Relaxed point defects in CuCr2O7 (C2/c)

Each is one defect in a periodic cell, named by the atoms that it adds and removes. Nearby atoms may have rearranged, and its site needn't be the most stable one. Unless it was free, the lattice is the bulk crystal's, which may come from another functional.

One O vacancy (Cr16Cu8O55, net moment 2 μB), relaxed in r2SCAN+U:
79
Lattice="-0.48 0 13.8246 -5.6857 -8.5285 13.9931 5.6857 -8.5285 -13.9931" pbc="T T T"
O 4.37 -9.785 -8.155
O 3.429 -5.762 -6.013
O 3.676 -8.325 -5.539
Cr 2.753 -7.055 -5.279
O 2.654 -6.704 -3.579
Cr 2.651 -7.019 -1.867
O 1.706 -8.253 -1.521
O 4.155 -7.339 -1.362
O 1.664 -11.406 -1.201
O 1.737 -3.032 -1.201
O 2.066 -5.698 -1.103
O 0.467 -15.589 0.943
O 3.344 -11.028 0.938
O 1.11 -9.57 1.032
O 0.564 -6.896 1.014
O 0.877 -4.353 1.488
Cr 2.572 -9.803 1.689
O 3.483 -8.304 1.701
Cr -0.084 -5.59 1.744
O 2.4 -10.201 3.381
O -0.205 -5.971 3.434
O -0.192 -14.998 3.485
Cr -0.25 -14.427 5.14
Cr 2.379 -10.004 5.11
Cr -0.218 -5.755 5.157
O -1.189 -13.154 5.301
O 1.478 -8.751 5.493
O -1.125 -4.502 5.529
O 1.251 -14.069 5.652
O 1.308 -5.525 5.661
O 1.702 -11.35 5.754
O -1.299 -9.755 5.833
O -0.862 -7.093 5.838
O -0.912 -15.645 5.999
Cu 2.365 -4.302 6.727
Cu 2.302 -12.841 6.758
Cu -0.27 -8.552 6.927
Cu -0.271 -0.072 6.979
O -2.276 -5.794 7.921
O -1.821 -11.628 8.016
O 0.316 -10.023 8.01
O 0.773 -7.329 7.983
O 0.351 -1.566 7.959
O 0.578 -4.174 8.063
O -1.835 -3.125 8.068
O 0.605 -12.608 8.261
O -1.978 -8.322 8.478
Cr -0.337 -11.382 8.637
Cr -0.298 -2.943 8.557
Cr -2.91 -7.06 8.732
O -0.205 -2.877 10.286
O -0.433 -11.218 10.369
O -2.927 -6.607 10.415
Cr -0.245 -2.869 12.018
Cr -0.367 -11.285 12.112
Cr -2.963 -6.874 12.131
O -3.883 -8.143 12.448
O -1.175 -4.064 12.527
O -0.894 -1.466 12.514
O -1.195 -12.542 12.626
O -1.037 -9.935 12.723
O -1.462 -7.169 12.66
O -3.6 -5.553 12.857
Cu -5.46 -8.509 13.722
Cu -0.469 -8.402 13.787
Cu -2.894 -4.025 13.803
Cu -3.009 -12.794 13.967
O -2.423 -11.308 15.025
O -4.58 -9.708 14.972
O -2.06 -5.248 15.009
O -2.142 -14.044 15.186
O -2.165 -8.703 15.21
Cr -3.099 -9.935 15.601
Cr -1.31 -15.323 15.729
O -3.225 -10.056 17.336
Cr -3.279 -9.972 19.068
O -4.218 -8.764 19.507
O -3.913 -11.361 19.649
O -4.904 -7.381 22.065
